Relaxed structures: amorphous C73H12Si10N5 at 2.919 g/cm³

A learned potential made each cell by melting and quenching, and DFT then relaxed it at 0 K.

A cell of the glass, at a fixed density (C79H13N5Si11), relaxed in r2SCAN+rVV10:
108
Lattice="9.1371 0 0 0 9.1371 0 0 0 9.1371" pbc="T T T"
C 2.942 1.81 0.101
C 5.319 1.637 0.21
H 4.95 4.141 0.228
C 2.302 3.172 0.285
C 1.789 6.285 0.268
C 0.785 2.949 0.412
H 0.233 3.876 0.373
H 2.091 8.38 0.861
C 5.499 8.579 0.937
C 7.433 1.962 1.072
H 7.73 2.999 1.158
H 8.516 4.782 1.257
C 2.323 7.394 1.267
C 5.29 0.859 1.413
C 8.654 1.089 1.411
Si 0.652 5.49 1.441
Si 6.361 5.918 1.355
C 2.895 1.22 1.504
H 6.092 3.683 1.65
Si 4.129 7.5 1.724
C 0.49 2.175 1.84
C 4.011 0.729 2.102
C 6.401 1.654 2.149
Si 2.842 3.366 2.173
C 1.829 1.771 2.363
N 0.007 6.726 2.411
C 5.958 3.08 2.538
N 1.769 4.729 2.536
N 4.894 6.098 2.491
C 8.329 0.39 2.631
N 8.932 2.941 3.004
Si 1.376 7.571 2.97
C 7.101 0.805 3.113
C 4.611 3.247 3.113
C 4.154 8.795 3.102
Si 7.705 6.252 3.155
H 1.793 1.352 3.355
C 0.168 8.93 3.412
Si 5.785 7.522 3.533
Si 0.6 4.261 3.738
Si 7.306 3.442 3.829
Si 4.258 5.02 3.881
N 8.146 4.95 4.19
C 6.557 0.293 4.272
C 4.796 2.377 4.524
C 4.158 8.965 4.603
C 2.057 7.01 4.686
C 8.833 8.631 4.664
C 3.512 6.55 4.757
C 5.298 0.862 4.906
C 3.415 2.547 4.994
C 3.049 3.943 5.01
C 4.625 7.562 4.979
C 7.479 8.58 4.957
C 2.841 0.157 5.191
C 1.637 4.348 5.239
C 2.547 1.55 5.311
C 5.826 3.224 5.341
C 5.308 4.649 5.446
C 1.933 8.303 5.425
H 7.977 1.785 5.456
C 1.282 1.939 5.789
C 1.677 5.833 5.771
H 6.036 5.308 5.905
C 0.553 8.598 5.895
C 0.986 3.273 6.004
C 3.887 4.626 6.14
C 3.202 5.961 6.118
C 7.383 8.112 6.338
C 5.733 1.002 6.415
C 5.016 7.362 6.372
C 0.465 0.888 6.455
C 8.199 1.406 6.451
C 5.776 2.518 6.73
C 9.092 3.665 6.833
C 0.603 6.157 6.833
C 8.837 7.614 6.768
C 7.111 0.433 6.892
C 6.243 7.397 6.884
H 4.971 0.526 7.032
C 3.92 6.797 7.101
C 8.888 4.989 7.205
H 2.887 1.047 7.277
C 8.285 2.578 7.396
C 3.733 3.86 7.373
C 4.499 2.777 7.489
C 6.895 2.869 7.846
H 1.787 7.643 7.776
C 0.908 1.031 7.919
C 7.835 5.236 8.066
C 2.361 0.854 8.206
C 1.113 6.882 8.167
C 6.832 4.285 8.313
C 6.39 7.137 8.326
C 8.899 7.496 8.349
C 7.089 0.407 8.392
C 0.246 2.218 8.39
C 4.01 6.338 8.362
C 2.848 4.211 8.476
H 2.67 8.982 8.468
C 4.282 2.046 8.694
C 7.736 6.536 8.717
C 2.908 5.508 8.844
C 6.688 1.787 8.914
C 5.357 6.247 8.928
Si 8.819 0.07 9.008
C 6.267 8.456 8.973
C 5.759 4.778 9.061

A cell of the glass, at a fixed density (C82H14N6Si11), relaxed in r2SCAN+rVV10:
113
Lattice="9.2516 0 0 0 9.2516 0 0 0 9.2516" pbc="T T T"
Si 4.366 2.19 0.149
N 0.369 4.001 0.086
Si 1.173 7.49 0.175
C 3.845 8.429 0.208
C 3.608 6.054 0.321
Si 8.059 3.325 0.356
C 5.593 4.701 0.392
C 7.027 4.805 0.458
N 1.079 9.166 0.577
H 0.585 1.862 0.738
C 2.945 7.3 0.723
N 2.735 2.233 0.849
C 4.923 5.808 0.809
Si 0.2 5.531 0.884
C 6.156 0.176 1.029
C 0.214 0.871 0.998
C 5.836 7.002 1.042
C 5.108 8.348 1.238
C 5.481 1.475 1.43
H 8.634 7.652 1.473
C 7.66 5.464 1.618
C 8.317 0.918 1.686
C 7.779 2.268 1.885
H 3.033 5.25 1.974
C 6.338 2.427 2.082
C 6.887 6.692 2.09
C 7.327 9.177 2.083
H 4.726 1.234 2.161
C 2.614 7.507 2.16
C 7.885 7.799 2.248
Si 2.265 3.001 2.377
C 8.636 3.196 2.525
C 0.997 5.618 2.553
C 1.404 7.043 2.693
C 4.703 8.493 2.692
C 7.982 4.554 2.772
C 2.373 4.901 2.766
H 6.378 6.505 3.034
C 3.389 8.249 3.039
N 0.638 2.886 3.06
C 5.883 3.199 3.123
H 3.486 1.15 3.252
H 4.89 5.423 3.367
C 6.866 0.206 3.503
C 9.056 5.279 3.5
C 0.772 7.947 3.511
C 3.407 2.182 3.576
C 6.845 4.129 3.634
C 8.577 7.775 3.642
H 6.872 1.266 3.689
C 5.503 8.97 3.713
C 4.692 2.862 3.918
C 2.976 5.5 4.022
N 4.316 5.764 4.125
C 8.549 6.411 4.326
C 2.925 8.469 4.36
C 1.528 8.659 4.431
H 2.822 2.142 4.496
Si 0.417 3.91 4.532
C 7.91 8.856 4.489
C 6.718 4.719 4.857
C 8.824 0.656 5.011
C 7.285 6.033 4.967
H 6.288 2.104 5.074
C 2.29 5.939 5.127
C 5.091 9.029 5.055
C 0.907 0.374 5.219
C 4.857 3.108 5.251
C 3.826 8.559 5.427
C 8.225 1.734 5.633
C 1.042 5.283 5.599
C 0.014 6.333 5.649
C 6.703 7.02 5.701
C 5.761 4.121 5.791
C 7.231 8.391 5.809
C 6.807 1.634 5.9
C 9.071 2.894 5.924
Si 4.613 5.575 5.853
C 6.141 0.219 6.036
H 3.679 1.519 6.043
C 1.236 2.496 6.233
C 1.514 1.108 6.319
C 4.243 2.382 6.388
C 3.064 6.355 6.36
C 2.051 3.468 6.735
C 5.827 6.59 6.715
C 3.392 7.883 6.738
C 1.389 4.74 6.926
C 8.963 6.911 6.995
C 3.37 3.318 7.109
H 6.297 5.693 7.113
C 8.088 8.204 7.102
Si 6.267 2.976 7.231
C 2.049 8.272 7.212
H 8.735 9.069 7.267
C 1.948 0.446 7.42
C 2.156 5.868 7.51
Si 5.177 0.659 7.633
Si 9.048 4.047 7.565
C 1.219 7.164 7.619
C 8.327 5.748 7.745
C 5.675 7.483 7.838
N 7.775 2.88 8.045
C 4.379 8.229 7.984
C 3.836 4.187 8.072
C 6.991 8.236 8.205
C 3.115 5.333 8.534
H 7.467 0.97 8.74
C 5.074 3.749 8.695
C 7.358 5.864 8.677
C 6.64 0.283 8.841
C 6.565 7.046 8.967
Si 2.563 0.704 9.214

A cell of the glass, at a fixed density (C79H12N6Si11), relaxed in r2SCAN+rVV10:
108
Lattice="9.1665 0 0 0 9.1665 0 0 0 9.1665" pbc="T T T"
Si 2.623 4.081 0.113
C 3.651 1.376 0.21
C 0.706 4.085 0.182
C 7.483 4.106 0.238
C 0.283 2.535 0.324
Si 5.092 2.638 0.39
C 1.552 6.856 0.466
C 2.504 7.878 0.521
N 6.72 3.109 0.81
C 5.69 8.903 0.837
C 8.257 6.865 0.913
C 8.684 4.407 1.011
Si 7.719 1.697 1.094
N 4.02 3.885 1.069
C 0.473 6.888 1.343
N 6.039 0.999 1.444
C 5.164 6.511 1.388
C 2.852 1.055 1.509
H 4.089 6.67 1.515
C 2.45 8.786 1.566
Si 1.128 1.994 1.841
C 5.916 7.763 1.883
C 7.414 7.426 2.052
H 7.908 8.367 2.323
C 8.683 4.496 2.37
N 8.751 1.325 2.497
C 0.767 7.374 2.636
Si 3.648 3.494 2.698
C 1.75 8.368 2.708
C 3.603 1.566 2.774
Si 5.449 5.134 2.751
Si 5.266 0.978 3.001
C 1.737 3.388 2.993
H 3.657 7.378 3.015
C 7.46 5.004 3.056
C 0.671 4.414 3.188
C 7.663 6.466 3.339
C 5.475 8.384 3.327
H 2.643 6.239 3.558
C 9.15 6.836 3.824
C 4.377 7.547 3.794
C 1.874 0.038 3.865
C 2.806 1.238 4.022
H 5.823 1.802 4.083
Si 8.377 1.933 4.084
H 7.407 8.735 4.078
C 2.022 2.553 4.328
C 0.79 5.463 4.313
C 5.146 6.294 4.264
Si 7.273 3.807 4.426
C 2.235 5.765 4.432
C 6.53 8.21 4.435
C 6.675 6.736 4.463
H 3.83 7.995 4.624
C 0.97 8.998 4.827
H 2.702 3.191 4.906
C 0.038 7.889 4.974
C 0.812 2.298 5.118
C 3.036 5.522 5.487
C 4.366 6.097 5.561
C 0.299 5.01 5.657
Si 3.743 1.1 5.769
C 6.46 4.664 5.845
C 7.005 6.086 5.846
C 0.897 0.844 5.877
H 5.383 4.625 5.933
C 7.78 1.636 5.954
C 0.35 3.49 5.983
C 6.53 8.396 5.967
C 8.161 8.418 6.083
C 8.161 3.047 6.19
H 2.831 7.811 6.343
C 6.408 1.618 6.443
C 8.456 5.974 6.359
C 9.135 7.314 6.38
C 5.59 0.396 6.48
C 8.684 0.554 6.526
C 2.678 4.75 6.711
C 4.766 6.686 6.719
C 2.127 0.6 6.794
C 1.17 4.472 6.784
C 6.201 7.088 6.762
C 7.087 3.791 6.906
Si 3.65 3.07 6.964
C 6.147 2.742 7.129
C 2.34 8.291 7.193
C 1.057 7.5 7.461
C 8.409 5.588 7.847
C 5.421 0.193 7.912
C 1.769 1.52 7.895
N 5.082 3.127 7.874
C 8.666 0.743 7.977
C 2.904 5.577 8.047
C 7.492 4.475 8.116
C 0.622 5.031 8.095
C 4.067 6.657 8.079
H 0.512 8.079 8.215
C 1.522 6.233 8.291
C 6.535 7.198 8.317
C 0.52 1.626 8.39
C 2.794 2.341 8.45
C 3.33 8.057 8.458
C 6.49 8.77 8.709
H 5.564 5.361 8.757
C 7.846 6.653 8.779
C 4.308 0.053 8.856
N 7.742 0.418 8.87
C 5.317 6.392 8.994

A cell of the glass, at a fixed density (C79H13N5Si11), relaxed in r2SCAN+rVV10:
108
Lattice="9.1371 0 0 0 9.1371 0 0 0 9.1371" pbc="T T T"
C 1.323 3.068 0.028
C 4.556 5.039 0.113
Si 2.694 0.855 0.163
H 8.068 1.141 0.254
C 6.621 6.265 0.29
C 8.935 8.443 0.425
C 9.067 0.824 0.546
Si 9.025 3.98 0.61
Si 2.137 6.251 0.852
Si 3.04 3.488 0.973
Si 5.292 1.432 1.115
C 7.618 6.411 1.186
C 8.171 7.778 1.304
C 5.967 3.249 1.413
N 3.534 1.77 1.498
C 4.716 4.228 1.549
Si 2.553 8.297 1.661
N 2.342 4.936 1.918
C 5.512 8.813 1.862
C 8.222 5.508 2.107
Si 9.04 0.825 2.338
C 8.302 4.019 2.267
C 4.35 8.243 2.34
N 1.567 0.338 2.598
C 7.025 3.247 2.616
C 8.052 8.424 2.599
C 4.556 5.119 2.678
C 3.238 5.522 2.867
C 9.003 6.154 3.008
C 6.607 8.659 2.95
Si 2.809 1.325 3.131
C 7.605 1.842 3.082
C 8.915 7.492 3.326
C 6.472 0.954 3.377
N 2.027 2.803 3.537
Si 0.576 3.75 3.531
C 5.628 5.19 3.584
H 4.259 3.171 3.705
H 2.703 3.56 3.657
C 4.595 8.052 3.81
C 5.334 1.407 3.922
C 6.23 3.816 3.899
C 0.646 5.457 4.017
C 2.844 6.365 3.961
C 6.078 7.753 4.079
C 4.24 0.433 4.216
C 6.299 6.219 4.181
C 0.746 7.77 4.213
C 5.064 2.809 4.344
C 8.433 1.864 4.384
C 1.514 6.485 4.603
C 3.83 7.084 4.564
H 9.034 5.319 4.768
C 8.53 3.233 4.88
H 7.402 0.013 4.998
C 7.239 4.098 4.983
C 0.151 1.016 5.15
C 7.268 5.641 5.063
C 0.798 8.839 5.097
H 3.433 4.687 5.284
C 6.681 8.414 5.347
H 2.38 3.324 5.547
C 4.346 0.412 5.694
C 4.458 2.893 5.872
C 3.241 3.839 5.953
C 7.944 6.375 5.996
C 4.202 6.955 5.989
H 5.106 6.329 6.055
H 2.721 1.589 6.212
C 9.098 3.138 6.233
C 1.401 6.675 6.16
C 5.7 9.13 6.23
N 7.47 7.622 6.277
C 1.185 8.186 6.265
C 0.465 1.76 6.374
C 6.808 3.755 6.359
C 3.779 1.519 6.45
C 4.478 8.315 6.495
C 5.594 3.32 6.74
C 0.094 5.935 6.693
H 7.038 1.499 6.922
C 0.245 4.394 6.957
Si 2.995 6.132 7.149
C 8.012 3.71 7.226
C 6.393 0.761 7.395
C 2.919 4.307 7.389
C 0.862 8.77 7.44
C 0.778 1.073 7.499
H 6.043 5.285 7.776
H 2.919 8.258 7.837
C 3.978 8.558 7.839
C 3.967 0.984 7.941
Si 7.305 8.32 7.854
C 1.364 4.215 8.019
C 0.167 6.445 8.088
C 5.286 3.03 8.155
C 0.085 7.885 8.295
C 5.33 1.476 8.36
C 3.914 3.852 8.473
C 7.735 3.319 8.626
H 7.815 2.247 8.675
C 4.68 7.516 8.686
C 6.044 7.441 8.815
C 1.029 1.567 8.876
C 5.996 5.098 8.853
C 0.842 5.492 8.924
C 3.8 6.364 8.989
C 6.358 3.666 9.084

A cell of the glass, at a fixed density (C82H14N6Si11), relaxed in r2SCAN+rVV10:
113
Lattice="9.2516 0 0 0 9.2516 0 0 0 9.2516" pbc="T T T"
C 2.504 0.972 0.126
C 3.537 2.052 0.114
C 4.49 8.636 0.084
C 0.04 1.198 0.267
Si 8.135 2.599 0.314
C 9.04 4.258 0.358
C 8.014 5.413 0.428
C 5.481 0.471 0.522
Si 2.569 3.598 0.572
C 4.776 1.739 0.8
C 0.585 6.89 0.753
C 0.893 8.217 0.901
C 7.197 8.09 1.178
H 0.296 1.223 1.324
C 4.806 4.599 1.285
C 3.848 6.613 1.287
C 0.904 4.46 1.443
C 4.183 7.904 1.39
Si 5.603 3.062 1.608
C 1.098 5.935 1.594
C 2.291 0.778 1.696
N 7.22 2.716 1.705
C 6.224 9.074 1.663
C 7.606 5.768 1.875
H 1.59 1.567 2.006
C 1.681 8.693 1.953
C 4.53 5.622 2.116
C 7.24 7.051 2.085
Si 3.827 1.667 2.469
C 4.987 8.349 2.502
C 1.478 6.455 2.833
H 2.904 4.336 2.905
C 6.462 0.585 3.057
Si 0.16 4.203 3.119
C 1.731 7.809 3.083
C 7.795 5.103 3.209
C 4.927 0.399 3.285
H 9.048 0.6 3.356
Si 7.271 2.287 3.504
C 4.85 5.873 3.546
C 6.848 7.375 3.536
N 9.009 2.61 3.646
C 5.279 7.332 3.657
C 7.269 8.777 3.68
C 8.599 8.977 3.791
C 6.8 4.117 3.891
C 2.591 4.62 3.909
C 1.352 5.448 3.871
C 7.706 6.271 4.293
C 0.153 8.066 4.399
C 5.791 5.041 4.535
C 3.701 5.448 4.536
C 1.594 8.303 4.547
C 1.941 0.5 4.618
C 4.46 0.172 4.704
C 3.198 0.947 4.736
Si 0.889 2.009 4.744
C 3.402 2.431 4.731
C 2.253 3.324 4.666
H 7.372 3.906 4.805
C 8.931 6.827 5.041
C 4.575 7.882 4.96
C 0.998 6.037 5.181
N 7.082 1.746 5.321
C 4.529 2.978 5.262
C 6.713 5.927 5.334
C 4.646 4.474 5.36
C 3.445 6.756 5.471
Si 5.469 1.466 5.631
C 1.956 7.243 5.618
H 5.285 7.835 5.775
C 1.87 3.837 5.994
H 8.151 9.225 6.046
C 1.117 4.95 6.156
N 0.281 1.819 6.346
H 8.055 3.969 6.267
Si 7.986 2.533 6.544
C 6.926 6.67 6.494
C 8.405 7.116 6.483
C 4.555 5.01 6.75
C 3.899 6.166 6.769
H 2.024 0.85 6.867
C 8.377 8.568 6.874
N 5.014 1.18 7.236
C 2.435 3.312 7.235
C 1.031 0.993 7.283
C 1.399 7.691 7.259
C 0.58 5.189 7.435
C 6.264 7.571 7.44
H 2.838 4.282 7.531
C 0.095 6.546 7.609
C 0.44 8.883 7.563
Si 4.071 2.566 7.651
C 7.249 8.561 7.875
C 4.865 4.234 7.983
C 3.772 6.897 8.009
C 2.691 7.953 7.998
N 7.278 2.344 8.1
Si 6.355 0.889 8.232
H 5.934 4.206 8.188
C 1.489 3.104 8.377
C 0.511 4.196 8.351
C 5.108 7.494 8.399
C 1.227 1.621 8.66
C 3.117 8.988 8.76
C 8.723 6.688 9.048
H 7.121 5.156 9.098
H 2.336 5.963 9.143
H 5.589 6.815 9.145
C 4.049 4.683 9.241
C 3.415 6.04 9.216
C 7.993 8.074 9.206
C 0.031 8.969 9.152
